Relaxed structures from a DFT study of Nb in place of Ti at the head-to-tail 90° domain wall on (101) in tetragonal PbTiO3

They can include metastable forms and reference structures, such as a clean host or a free molecule. Learned potentials proposed many of the starting structures, and made any amorphous part.

The defect with the wall at one place (NbO156Pb52Ti51, charge +1), relaxed in r2SCAN+rVV10:
260
Lattice="5.7218 7.7498 0 -5.7218 7.7498 0 3.587 -0.0001 37.0891" pbc="T T T"
O -4.193 5.813 0.406
O 1.529 5.813 0.407
O -4.193 9.688 0.407
O 1.529 9.688 0.407
O -1.321 1.938 0.463
O -1.321 5.813 0.463
O -1.321 9.688 0.463
O -1.321 13.563 0.464
O 0.127 3.876 1.829
O 0.127 7.751 1.83
O 5.849 7.75 1.83
O 0.127 11.625 1.829
Ti -0.052 1.938 2.096
Ti -0.052 5.813 2.096
Ti -0.053 9.688 2.096
Ti -0.053 13.563 2.096
Pb 2.716 3.876 2.226
Pb -3.006 7.751 2.226
Pb 2.716 7.751 2.226
Pb 2.716 11.626 2.226
O 1.481 1.938 3.27
O -1.381 5.813 3.28
O 1.481 5.813 3.27
O 4.341 5.813 3.281
O -1.381 9.688 3.281
O 1.481 9.688 3.27
O 4.341 9.688 3.28
O 1.481 13.563 3.27
O 2.803 3.876 4.685
O -2.919 7.751 4.685
O 2.802 7.751 4.685
O 2.803 11.626 4.685
Ti -3.166 5.813 4.956
Ti 2.556 5.813 4.956
Ti -3.166 9.688 4.956
Ti 2.556 9.688 4.956
Pb -0.421 3.876 5.067
Pb -0.42 7.751 5.067
Pb 5.301 7.751 5.067
Pb -0.421 11.626 5.067
O 1.247 1.938 6.135
O -1.607 5.813 6.127
O 1.247 5.813 6.135
O 4.115 5.813 6.127
O -1.607 9.688 6.127
O 1.247 9.688 6.135
O 4.115 9.688 6.127
O 1.247 13.563 6.135
O -0.299 3.876 7.552
O -0.299 7.751 7.552
O 5.423 7.751 7.552
O -0.299 11.626 7.552
Ti -0.557 1.938 7.812
Ti -0.557 5.813 7.812
Ti -0.557 9.688 7.812
Ti -0.557 13.563 7.812
Pb 2.184 3.875 7.926
Pb -3.538 7.751 7.926
Pb 2.184 7.75 7.926
Pb 2.184 11.626 7.926
O 1.012 1.938 8.986
O -1.863 5.813 8.995
O 1.012 5.813 8.986
O 3.859 5.813 8.995
O -1.863 9.688 8.995
O 1.012 9.688 8.986
O 3.859 9.688 8.995
O 1.013 13.563 8.986
O 2.317 3.876 10.413
O -3.405 7.75 10.413
O 2.317 7.75 10.413
O 2.317 11.626 10.413
Ti 2.069 1.938 10.668
Ti 2.069 5.813 10.668
Ti 2.069 9.688 10.668
Ti 2.069 13.563 10.668
Pb -0.92 3.876 10.773
Pb -0.92 7.751 10.773
Pb 4.801 7.75 10.773
Pb -0.921 11.625 10.773
O -2.087 5.813 11.841
O 3.635 5.813 11.841
O -2.087 9.688 11.841
O 3.635 9.688 11.841
O 0.758 1.938 11.858
O 0.758 5.813 11.858
O 0.758 9.688 11.858
O 0.758 13.563 11.858
O -0.767 3.875 13.253
O -0.767 7.75 13.253
O 4.955 7.75 13.252
O -0.767 11.625 13.252
Ti -0.954 5.813 13.52
Ti 4.767 5.813 13.519
Ti -0.955 9.687 13.52
Ti 4.767 9.688 13.52
Pb 1.782 3.875 13.594
Pb -3.94 7.75 13.592
Pb 1.783 7.751 13.594
Pb 1.782 11.625 13.592
O 0.559 1.937 14.665
O -2.309 5.813 14.724
O 0.559 5.813 14.664
O 3.411 5.813 14.722
O -2.311 9.688 14.723
O 0.559 9.689 14.664
O 3.411 9.688 14.723
O 0.559 13.563 14.664
O 1.953 3.875 16.09
O -3.768 7.75 16.09
O 1.953 7.751 16.09
O 1.954 11.625 16.09
Ti 2.152 1.937 16.329
Ti 2.15 5.813 16.328
Ti 2.152 9.689 16.329
Ti 2.154 13.563 16.329
Pb -0.605 3.876 16.447
Pb -0.605 7.749 16.447
Pb 5.117 7.749 16.44
Pb -0.605 11.626 16.44
O 0.603 1.939 17.515
O -2.26 5.813 17.541
O 0.601 5.813 17.513
O 3.462 5.813 17.534
O -2.258 9.69 17.538
O 0.603 9.687 17.515
O 3.464 9.686 17.538
O 0.603 13.563 17.513
O -0.723 3.874 18.938
O 5 7.75 18.931
O -0.722 7.751 18.938
O -0.722 11.626 18.931
Ti -0.466 5.813 19.18
Ti 5.262 5.813 19.174
Ti -0.47 9.693 19.174
Ti 5.252 9.683 19.174
Pb 2.518 3.87 19.271
Pb -3.204 7.742 19.294
Pb 2.519 7.756 19.272
Pb 2.518 11.633 19.295
O 0.828 1.943 20.376
O -2.027 5.813 20.379
O 0.836 5.812 20.37
O 3.693 5.813 20.361
O -2.03 9.686 20.37
O 0.828 9.682 20.377
O 3.692 9.689 20.37
O 0.836 13.562 20.372
O 2.368 3.876 21.783
O -3.332 7.746 21.8
O 2.367 7.75 21.784
O 2.39 11.629 21.8
Ti 2.648 1.939 22.04
Ti 2.659 5.813 22.01
Ti 2.649 9.687 22.041
Pb -0.091 3.817 22.068
Pb 5.636 7.731 22.14
Pb -0.091 7.81 22.068
Pb -0.086 11.645 22.14
Ti 2.668 13.563 22.064
O 1.065 1.938 23.211
O 1.063 5.812 23.195
O 3.945 5.813 23.214
O -1.778 9.698 23.233
O 1.065 9.689 23.211
O 3.944 9.677 23.234
O 1.081 13.563 23.222
O -1.748 5.813 23.257
O -0.244 3.864 24.63
O 5.495 7.748 24.643
O -0.243 7.763 24.629
O -0.228 11.629 24.643
Nb -0.019 5.814 24.862
Ti 5.745 5.813 24.91
Ti 0.013 9.709 24.89
Ti 5.734 9.669 24.89
Pb 3.026 3.864 25.024
Pb -2.808 7.808 25.043
Pb 3.027 7.764 25.024
Pb 2.915 11.57 25.044
O 1.33 1.925 26.063
O -1.563 5.813 26.075
O 1.337 5.813 26.085
O 4.181 5.813 26.075
O -1.549 9.687 26.067
O 1.329 9.702 26.064
O 4.173 9.689 26.068
O 1.332 13.563 26.085
O 2.885 3.874 27.502
O -2.846 7.751 27.493
O 2.885 7.753 27.503
O 2.876 11.625 27.494
Ti 3.13 1.942 27.779
Ti 3.133 5.813 27.78
Ti 3.13 9.685 27.78
Ti 3.103 13.563 27.793
Pb 0.379 3.856 27.936
Pb 0.379 7.771 27.936
Pb 6.092 7.754 27.914
Pb 0.37 11.623 27.915
O 1.569 1.939 28.94
O -1.289 5.814 28.945
O 1.568 5.813 28.939
O -1.274 9.685 28.944
O 1.569 9.688 28.941
O 4.448 9.692 28.945
O 1.564 13.563 28.946
O 4.445 5.813 28.951
O 0.273 3.874 30.364
O 0.274 7.752 30.364
O 5.994 7.751 30.368
O 0.273 11.626 30.368
Ti 0.519 5.813 30.645
Ti 6.233 5.813 30.654
Ti 0.516 9.693 30.654
Ti 6.238 9.683 30.653
Pb 3.488 3.876 30.775
Pb -2.23 7.748 30.775
Pb 3.488 7.75 30.775
Pb 3.492 11.628 30.775
O 1.836 1.937 31.815
O -1.041 5.813 31.806
O 1.836 5.813 31.811
O 4.678 5.813 31.809
O -1.041 9.687 31.808
O 1.837 9.689 31.816
O 4.681 9.689 31.808
O 1.834 13.563 31.815
O 3.377 3.875 33.23
O -2.344 7.75 33.231
O 3.377 7.75 33.23
O 3.378 11.626 33.231
Ti 3.609 1.938 33.511
Ti 3.608 5.813 33.513
Ti 3.609 9.688 33.511
Ti 3.61 13.563 33.51
Pb 0.868 3.875 33.628
Pb 6.592 7.75 33.629
Pb 0.868 7.75 33.628
Pb 0.87 11.626 33.629
O 2.055 1.938 34.668
O -0.788 5.813 34.682
O 2.055 5.813 34.667
O 4.932 5.813 34.683
O -0.789 9.688 34.683
O 2.055 9.688 34.668
O 4.932 9.688 34.683
O 2.056 13.563 34.668
O 0.732 3.875 36.077
O 0.732 7.75 36.077
O 6.454 7.75 36.078
O 0.732 11.625 36.078
Ti 0.901 5.813 36.366
Ti 6.623 5.813 36.367
Ti 0.901 9.688 36.366
Ti 6.623 9.688 36.366
Pb 3.873 3.875 36.457
Pb -1.849 7.75 36.457
Pb 3.873 7.751 36.457
Pb 3.873 11.626 36.456

The defect with the wall at one place (NbO156Pb52Ti51, charge +1), relaxed in r2SCAN+rVV10:
260
Lattice="5.7218 7.7498 0 -5.7218 7.7498 0 2.1353 -0.0001 37.0891" pbc="T T T"
O 1.103 1.937 0.397
O 1.103 5.813 0.396
O 1.103 9.69 0.397
O 1.104 13.563 0.396
O -1.748 5.813 0.452
O 3.972 5.813 0.455
O -1.749 9.688 0.454
O 3.973 9.688 0.454
O -0.29 3.875 1.819
O -0.29 7.752 1.819
O 5.43 7.75 1.819
O -0.292 11.626 1.819
Ti -0.486 1.937 2.06
Ti -0.483 5.813 2.057
Ti -0.486 9.69 2.06
Ti -0.488 13.563 2.06
Pb 2.273 3.876 2.176
Pb -3.449 7.749 2.168
Pb 2.273 7.75 2.176
Pb 2.273 11.627 2.168
O 1.062 1.939 3.244
O 1.064 5.813 3.243
O 1.062 9.688 3.244
O 1.062 13.563 3.242
O -1.798 5.813 3.262
O 3.924 5.813 3.271
O -1.8 9.687 3.267
O 3.922 9.689 3.267
O 2.389 3.875 4.666
O -3.331 7.75 4.658
O 2.389 7.751 4.666
O 2.391 11.626 4.658
Ti -3.592 5.813 4.901
Ti 2.135 5.813 4.909
Ti -3.582 9.682 4.901
Ti 2.139 9.694 4.901
Pb -0.848 3.869 4.998
Pb 4.874 7.742 5.023
Pb -0.848 7.756 4.998
Pb -0.848 11.633 5.023
O 0.842 1.942 6.104
O -2.022 5.813 6.088
O 0.832 5.813 6.098
O 3.696 5.813 6.108
O -2.023 9.69 6.098
O 0.842 9.684 6.104
O 3.699 9.686 6.098
O 0.835 13.563 6.1
O -0.695 3.875 7.509
O 5.002 7.746 7.527
O -0.696 7.75 7.509
O -0.72 11.63 7.527
Ti -0.986 5.813 7.736
Ti -0.976 1.939 7.768
Pb 1.764 3.815 7.795
Ti 4.726 5.813 7.792
Pb 1.764 7.81 7.795
Ti -0.976 9.687 7.768
Pb -3.963 7.73 7.867
Pb 1.759 11.645 7.867
O 0.608 1.937 8.939
O -2.271 5.813 8.939
O 0.61 5.813 8.923
O 0.608 9.689 8.939
O 3.421 5.813 8.985
O -2.272 9.676 8.961
O 3.45 9.699 8.961
O 0.591 13.563 8.951
O 1.921 3.863 10.355
O -3.817 7.747 10.369
O 1.921 7.763 10.355
O 1.905 11.628 10.369
Ti 1.666 1.917 10.616
Nb 1.698 5.813 10.588
Ti 1.666 9.708 10.617
Ti 1.655 13.563 10.637
Pb -1.347 3.863 10.752
Pb -1.347 7.762 10.752
Pb 4.485 7.806 10.772
Pb -1.236 11.569 10.772
O 0.351 1.925 11.792
O -2.502 5.813 11.801
O 0.343 5.812 11.813
O 3.242 5.813 11.802
O -2.493 9.688 11.795
O 0.351 9.701 11.792
O 3.228 9.687 11.795
O 0.348 13.563 11.815
O -1.206 3.874 13.229
O -1.206 7.751 13.229
O 4.524 7.751 13.222
O -1.198 11.624 13.222
Ti -1.455 5.813 13.508
Ti 4.296 5.813 13.522
Ti -1.452 9.683 13.508
Ti 4.269 9.692 13.508
Pb -4.415 7.753 13.645
Pb 1.307 11.622 13.645
Pb 1.298 3.855 13.666
Pb 1.298 7.77 13.666
O 0.108 1.939 14.671
O -2.768 5.813 14.679
O 0.109 5.813 14.669
O 2.967 5.813 14.673
O -2.77 9.69 14.673
O 0.108 9.687 14.671
O 2.951 9.685 14.674
O 0.112 13.562 14.677
O 1.401 3.874 16.096
O -4.321 7.75 16.1
O 1.401 7.751 16.096
O 1.401 11.625 16.1
Ti 1.155 1.933 16.386
Ti 1.153 5.813 16.377
Ti 1.155 9.693 16.386
Ti 1.16 13.563 16.387
Pb -1.818 3.876 16.508
Pb -1.818 7.75 16.508
Pb 3.901 7.748 16.509
Pb -1.821 11.627 16.509
O -0.164 1.937 17.548
O -3.006 5.813 17.542
O -0.164 5.813 17.543
O 2.713 5.813 17.539
O -3.009 9.688 17.541
O -0.164 9.688 17.548
O 2.712 9.687 17.541
O -0.162 13.563 17.548
O -1.708 3.875 18.965
O -1.708 7.75 18.965
O 4.013 7.75 18.966
O -1.709 11.625 18.966
Ti -1.942 5.813 19.247
Ti 3.778 5.813 19.245
Ti -1.942 9.688 19.246
Ti 3.779 9.688 19.246
Pb 0.797 3.875 19.364
Pb 6.518 7.75 19.366
Pb 0.798 7.751 19.364
Pb 0.796 11.626 19.366
O 2.457 1.938 20.418
O -0.388 5.813 20.403
O 2.456 5.813 20.417
O 5.333 5.813 20.404
O -0.388 9.688 20.404
O 2.457 9.688 20.418
O 5.333 9.688 20.404
O 2.457 13.563 20.418
O 0.933 3.876 21.814
O 0.933 7.75 21.814
O 6.654 7.75 21.815
O 0.932 11.625 21.815
Ti 0.761 1.938 22.104
Ti 0.762 5.813 22.104
Ti 0.761 9.688 22.104
Ti 0.761 13.563 22.104
Pb 3.51 3.876 22.194
Pb -2.212 7.751 22.195
Pb 3.51 7.751 22.194
Pb 3.51 11.625 22.195
O 2.269 1.938 23.233
O 2.269 5.813 23.233
O 2.269 9.688 23.233
O 2.269 13.563 23.233
O -0.602 5.813 23.291
O 5.12 5.813 23.291
O -0.602 9.688 23.291
O 5.12 9.688 23.291
O 3.672 3.876 24.658
O -2.05 7.751 24.658
O 3.672 7.751 24.657
O 3.672 11.626 24.657
Ti -1.865 5.813 24.923
Ti 3.857 5.813 24.924
Ti -1.865 9.688 24.924
Ti 3.857 9.688 24.924
Pb 1.09 3.876 25.055
Pb 1.09 7.751 25.055
Pb 6.812 7.751 25.055
Pb 1.09 11.626 25.055
O 2.322 1.938 26.097
O -0.539 5.813 26.109
O 2.321 5.813 26.097
O 5.183 5.813 26.11
O -0.539 9.688 26.11
O 2.321 9.688 26.097
O 5.183 9.688 26.109
O 2.322 13.563 26.097
O 1.004 3.876 27.514
O 1.004 7.751 27.514
O 6.726 7.751 27.514
O 1.004 11.626 27.514
Ti 1.251 1.939 27.784
Ti 1.251 5.813 27.784
Ti 1.251 9.688 27.784
Ti 1.251 13.563 27.784
Pb 4.228 3.876 27.895
Pb -1.494 7.751 27.895
Pb 4.228 7.751 27.895
Pb 4.228 11.626 27.895
O 2.561 1.938 28.962
O -0.307 5.813 28.955
O 2.561 5.813 28.962
O 5.414 5.813 28.956
O -0.307 9.688 28.956
O 2.561 9.688 28.962
O 5.414 9.688 28.956
O 2.561 13.563 28.962
O 4.108 3.876 30.38
O -1.614 7.751 30.38
O 4.108 7.751 30.38
O 4.108 11.626 30.38
Ti -1.357 5.813 30.64
Ti 4.365 5.813 30.64
Ti -1.357 9.688 30.64
Ti 4.365 9.688 30.64
Pb 1.624 3.876 30.753
Pb 1.624 7.751 30.753
Pb 7.346 7.751 30.753
Pb 1.624 11.626 30.753
O 2.796 1.938 31.813
O -0.05 5.813 31.822
O 2.796 5.814 31.813
O 5.672 5.813 31.822
O -0.05 9.688 31.822
O 2.796 9.688 31.813
O 5.672 9.688 31.822
O 2.796 13.563 31.813
O 1.49 3.876 33.238
O 1.49 7.751 33.238
O 7.212 7.751 33.238
O 1.49 11.626 33.238
Ti 1.736 1.938 33.493
Ti 1.736 5.813 33.493
Ti 1.735 9.688 33.493
Ti 1.735 13.563 33.493
Pb 4.724 3.876 33.597
Pb -0.998 7.751 33.596
Pb 4.724 7.751 33.597
Pb 4.724 11.625 33.596
O 3.047 1.938 34.683
O 0.17 5.813 34.664
O 3.048 5.813 34.683
O 5.892 5.813 34.665
O 0.17 9.688 34.665
O 3.047 9.688 34.683
O 5.892 9.688 34.665
O 3.048 13.563 34.683
O 4.568 3.876 36.075
O -1.154 7.751 36.074
O 4.568 7.751 36.075
O 4.568 11.626 36.074
Ti -0.97 5.813 36.339
Ti 4.75 5.813 36.341
Ti -0.971 9.688 36.34
Ti 4.751 9.688 36.341
Pb 2.011 3.875 36.416
Pb 2.011 7.752 36.416
Pb 7.733 7.75 36.415
Pb 2.011 11.626 36.415

The defect with the wall at one place (NbO156Pb52Ti51, charge +1), relaxed in r2SCAN+rVV10:
260
Lattice="5.7218 7.7498 0 -5.7218 7.7498 0 3.587 -0.0001 37.0891" pbc="T T T"
O -4.194 5.813 0.415
O 1.527 5.813 0.415
O -4.194 9.688 0.415
O 1.527 9.688 0.415
O -1.324 1.938 0.473
O -1.324 5.813 0.473
O -1.324 9.688 0.473
O -1.324 13.563 0.473
O 0.127 3.876 1.839
O 0.127 7.751 1.839
O 5.849 7.751 1.839
O 0.127 11.626 1.839
Ti -0.061 1.938 2.094
Ti -0.061 5.813 2.094
Ti -0.061 9.688 2.094
Ti -0.061 13.563 2.094
Pb 2.702 3.876 2.22
Pb -3.02 7.751 2.22
Pb 2.702 7.751 2.22
Pb 2.702 11.626 2.22
O 1.478 1.938 3.274
O -1.383 5.813 3.288
O 1.477 5.813 3.274
O 4.339 5.813 3.288
O -1.383 9.688 3.288
O 1.478 9.688 3.274
O 4.339 9.688 3.288
O 1.478 13.563 3.274
O 2.798 3.876 4.691
O -2.923 7.751 4.691
O 2.798 7.751 4.691
O 2.798 11.626 4.691
Ti -3.175 5.813 4.951
Ti 2.546 5.813 4.952
Ti -3.175 9.688 4.952
Ti 2.546 9.688 4.952
Pb -0.432 3.876 5.056
Pb -0.432 7.751 5.056
Pb 5.29 7.751 5.056
Pb -0.432 11.626 5.056
O 1.241 1.939 6.137
O -1.612 5.813 6.128
O 1.241 5.813 6.138
O 4.109 5.813 6.129
O -1.612 9.688 6.128
O 1.241 9.688 6.137
O 4.11 9.688 6.128
O 1.241 13.563 6.136
O -0.303 3.876 7.554
O -0.303 7.751 7.554
O 5.42 7.751 7.553
O -0.302 11.626 7.553
Ti -0.564 1.938 7.803
Ti -0.564 5.814 7.802
Ti -0.564 9.689 7.803
Ti -0.564 13.563 7.803
Pb 2.175 3.877 7.913
Pb -3.547 7.752 7.911
Pb 2.175 7.75 7.913
Pb 2.175 11.625 7.911
O 1.009 1.939 8.983
O -1.867 5.813 8.992
O 1.008 5.814 8.985
O 3.856 5.814 8.994
O -1.867 9.689 8.992
O 1.009 9.688 8.983
O 3.854 9.688 8.992
O 1.01 13.563 8.981
O 2.315 3.877 10.41
O -3.405 7.752 10.408
O 2.315 7.751 10.41
O 2.317 11.625 10.408
Ti 2.064 1.94 10.654
Pb -0.923 3.877 10.747
Ti 2.064 5.813 10.659
Pb -0.924 7.75 10.747
Ti 2.064 9.687 10.654
Ti 2.068 13.563 10.652
Pb 4.797 7.749 10.753
Pb -0.925 11.628 10.753
O -2.084 5.814 11.827
O 3.633 5.814 11.833
O -2.086 9.687 11.83
O 3.635 9.69 11.83
O 0.758 13.564 11.847
O 0.757 1.937 11.852
O 0.755 5.814 11.855
O 0.757 9.691 11.852
O -0.761 3.877 13.239
O -0.76 7.75 13.239
O 4.96 7.752 13.244
O -0.763 11.625 13.244
Ti -0.936 5.813 13.492
Ti 4.779 5.813 13.502
Ti -0.947 9.68 13.491
Ti 4.775 9.696 13.491
Pb 1.803 3.882 13.585
Pb 1.803 7.744 13.585
Pb -3.925 7.754 13.558
Pb 1.796 11.621 13.558
O 0.57 13.564 14.64
O 0.562 1.934 14.655
O -2.303 5.814 14.698
O 0.567 5.813 14.652
O 3.424 5.814 14.713
O -2.299 9.694 14.705
O 0.562 9.694 14.655
O 3.422 9.684 14.705
O 1.974 3.88 16.076
O 1.973 7.747 16.076
O -3.769 7.751 16.062
O 1.953 11.626 16.063
Ti 2.16 1.936 16.315
Ti 2.178 5.813 16.338
Ti 2.16 9.69 16.315
Ti 2.176 13.563 16.282
Pb -0.588 3.896 16.424
Pb -0.589 7.729 16.423
Pb 5.127 7.817 16.351
Pb -0.595 11.558 16.351
O 0.607 1.942 17.493
O -2.251 5.813 17.5
O 0.622 5.813 17.504
O 3.498 5.813 17.542
O -2.25 9.679 17.518
O 0.606 9.685 17.493
O 3.472 9.697 17.518
O 0.604 13.564 17.475
O -0.71 3.879 18.912
O -0.71 7.747 18.912
O 4.998 7.764 18.897
O -0.723 11.612 18.897
Nb 5.211 5.813 19.133
Ti -0.471 5.813 19.188
Ti -0.483 9.667 19.168
Ti 5.24 9.708 19.169
Pb 2.42 3.819 19.314
Pb -3.19 7.762 19.293
Pb 2.42 7.807 19.314
Pb 2.531 11.613 19.293
O 0.837 1.952 20.341
O -2.036 9.689 20.346
O 0.837 9.674 20.34
O 3.686 9.687 20.346
O -2.028 5.813 20.353
O 0.84 5.813 20.362
O 3.675 5.813 20.353
O 0.845 13.563 20.359
O 2.382 3.875 21.769
O -3.332 7.752 21.777
O 2.382 7.751 21.769
O 2.39 11.623 21.777
Ti 2.634 1.934 22.056
Ti 2.609 5.813 22.069
Ti 2.634 9.691 22.057
Ti 2.637 13.562 22.056
Pb -0.125 3.873 22.194
Pb -0.126 7.752 22.194
Pb 5.605 7.769 22.214
Pb -0.117 11.605 22.214
O 1.074 1.937 23.219
O -1.774 5.812 23.228
O 1.07 5.813 23.224
O 3.936 5.813 23.223
O -1.771 9.691 23.222
O 1.074 9.688 23.219
O 3.951 9.684 23.223
O 1.073 13.562 23.217
O -0.222 3.875 24.647
O -0.222 7.75 24.647
O 5.501 7.751 24.643
O -0.221 11.624 24.644
Ti 0.02 5.813 24.933
Ti 5.749 5.812 24.924
Ti 0.024 9.683 24.933
Ti 5.746 9.692 24.932
Pb 2.997 3.877 25.058
Pb -2.728 7.75 25.057
Pb 2.997 7.748 25.058
Pb 2.994 11.626 25.057
O 1.341 1.939 26.096
O -1.536 5.813 26.09
O 1.338 5.812 26.096
O 4.189 5.813 26.087
O -1.533 9.688 26.089
O 1.341 9.687 26.097
O 4.189 9.687 26.089
O 1.341 13.562 26.092
O 2.888 3.875 27.514
O 2.888 7.75 27.514
O -2.835 7.75 27.513
O 2.887 11.625 27.513
Ti 3.133 1.938 27.792
Ti 3.135 5.813 27.791
Ti 3.133 9.688 27.792
Ti 3.133 13.562 27.794
Pb 0.387 3.876 27.921
Pb 0.387 7.749 27.922
Pb 6.107 7.75 27.92
Pb 0.385 11.625 27.92
O 1.573 1.938 28.955
O -1.275 5.813 28.963
O 1.574 5.812 28.956
O 4.448 5.813 28.962
O -1.275 9.687 28.962
O 1.573 9.687 28.955
O 4.447 9.688 28.962
O 1.573 13.562 28.954
O 0.27 3.875 30.38
O 0.271 7.75 30.381
O 5.992 7.75 30.379
O 0.27 11.625 30.38
Ti 0.518 5.813 30.655
Ti 6.239 5.813 30.655
Ti 0.518 9.688 30.655
Ti 6.239 9.688 30.655
Pb 3.495 3.875 30.776
Pb -2.226 7.75 30.776
Pb 3.495 7.75 30.776
Pb 3.495 11.625 30.776
O 1.831 1.938 31.827
O -1.045 5.813 31.82
O 1.832 5.812 31.827
O 4.677 5.813 31.819
O -1.045 9.688 31.82
O 1.832 9.688 31.827
O 4.677 9.687 31.82
O 1.831 13.563 31.826
O 3.371 3.875 33.243
O -2.351 7.75 33.244
O 3.371 7.75 33.243
O 3.371 11.625 33.243
Ti 3.609 1.938 33.514
Ti 3.608 5.813 33.514
Ti 3.609 9.688 33.514
Ti 3.609 13.563 33.514
Pb 0.872 3.875 33.627
Pb 0.872 7.75 33.627
Pb 6.594 7.75 33.627
Pb 0.872 11.625 33.627
O 2.05 1.938 34.677
O -0.796 5.813 34.694
O 2.05 5.813 34.677
O 4.926 5.813 34.694
O -0.796 9.688 34.694
O 2.05 9.688 34.677
O 4.926 9.688 34.694
O 2.05 13.563 34.677
O 0.726 3.875 36.088
O 0.726 7.75 36.088
O 6.448 7.75 36.088
O 0.726 11.625 36.088
Ti 0.903 5.813 36.368
Ti 6.625 5.813 36.368
Ti 0.903 9.688 36.368
Ti 6.625 9.688 36.368
Pb 3.881 3.876 36.452
Pb -1.841 7.751 36.452
Pb 3.881 7.751 36.452
Pb 3.881 11.626 36.452
